Relaxed point defects in Ni2Pd4Si5Ga (Pmn21)

Each is one defect in a periodic cell, named by the atoms that it adds and removes. Nearby atoms may have rearranged, and its site needn't be the most stable one. Unless it was free, the lattice is the bulk crystal's, which may come from another functional.

One Ni vacancy (Ga8Ni15Pd32Si40), relaxed in r2SCAN:
95
Lattice="-6.7391 0 6.0567 0 0 12.1133 0 16.4559 24.2266" pbc="T T T"
Ni -1.664 1.204 4.251
Si 0 2.071 5.635
Si -5.091 0.272 6.553
Si -1.7 0.295 6.562
Pd 0 3.902 7.215
Ni -3.372 1.281 7.898
Ni 0 1.265 7.923
Si -1.684 2.812 8.661
Ga 0 4.957 9.533
Ni -5.076 1.204 10.308
Ni -1.657 1.193 10.294
Pd -5.045 3.817 10.986
Pd -1.692 3.814 10.988
Si -3.359 2.057 11.67
Si 0 2.058 11.695
Si 0 7.837 11.65
Si -1.686 5.714 12.51
Si -5.039 0.295 12.619
Si -1.648 0.272 12.609
Pd -3.372 3.9 13.273
Pd 0 3.908 13.272
Ni 0 1.283 13.94
Pd -3.372 6.823 13.908
Pd 0 6.821 13.91
Ni -3.367 1.281 13.954
Si -5.055 2.812 14.718
Si -1.684 2.822 14.721
Si -1.684 8.631 14.675
Ga -3.374 4.964 15.584
Ga 0 4.961 15.591
Pd -5.06 6.828 16.297
Pd -1.685 6.826 16.299
Ni -5.082 1.193 16.351
Pd -1.688 9.648 16.933
Pd -5.047 3.814 17.044
Pd -1.694 3.817 17.042
Si -3.381 2.057 17.727
Si -3.374 7.829 17.704
Si 0 7.837 17.703
Si -5.053 5.714 18.566
Si -1.684 5.713 18.567
Ga -1.693 11.507 18.612
Pd -3.367 3.9 19.33
Pd -3.373 9.639 19.325
Pd 0 9.642 19.326
Pd -3.367 6.823 19.964
Pd 0 6.821 19.962
Pd 0 12.645 20.054
Si -5.055 8.631 20.732
Si -1.685 8.637 20.73
Si -5.055 2.822 20.777
Ga -3.365 4.964 21.64
Si -3.371 10.761 21.596
Si 0 10.758 21.592
Pd -1.661 12.563 22.338
Pd -5.054 6.826 22.356
Pd -1.679 6.828 22.354
Pd -5.051 9.648 22.99
Pd -1.688 9.644 22.985
Si -3.365 7.829 23.761
Si -3.362 13.632 23.785
Si 0 13.797 23.836
Si -5.055 5.713 24.624
Ga -1.681 11.511 24.641
Ga -5.046 11.507 24.669
Pd -3.366 9.639 25.381
Pd 0 9.652 25.381
Ni -3.281 15.251 25.442
Pd -3.346 12.633 26.119
Pd 0 12.673 26.078
Si -5.054 8.637 26.787
Si -5.013 14.382 26.788
Si -1.578 14.402 26.795
Si 0 10.744 27.641
Si -3.368 10.761 27.653
Si -3.349 16.148 27.727
Si 0 16.124 27.712
Pd -5.078 12.563 28.395
Pd -1.654 12.559 28.403
Pd -5.051 9.644 29.042
Ni -5.015 15.18 29.07
Ni -1.709 15.181 29.125
Si -3.377 13.632 29.841
Si 0 13.662 29.868
Ga -5.058 11.511 30.698
Ni -3.458 15.251 31.499
Ni 0 15.257 31.515
Pd -3.393 12.633 32.176
Si -1.726 14.382 32.844
Si -5.161 14.402 32.852
Si -3.39 16.148 33.784
Si 0 16.101 33.81
Pd -5.085 12.559 34.46
Ni -1.724 15.18 35.126
Ni -5.03 15.181 35.182
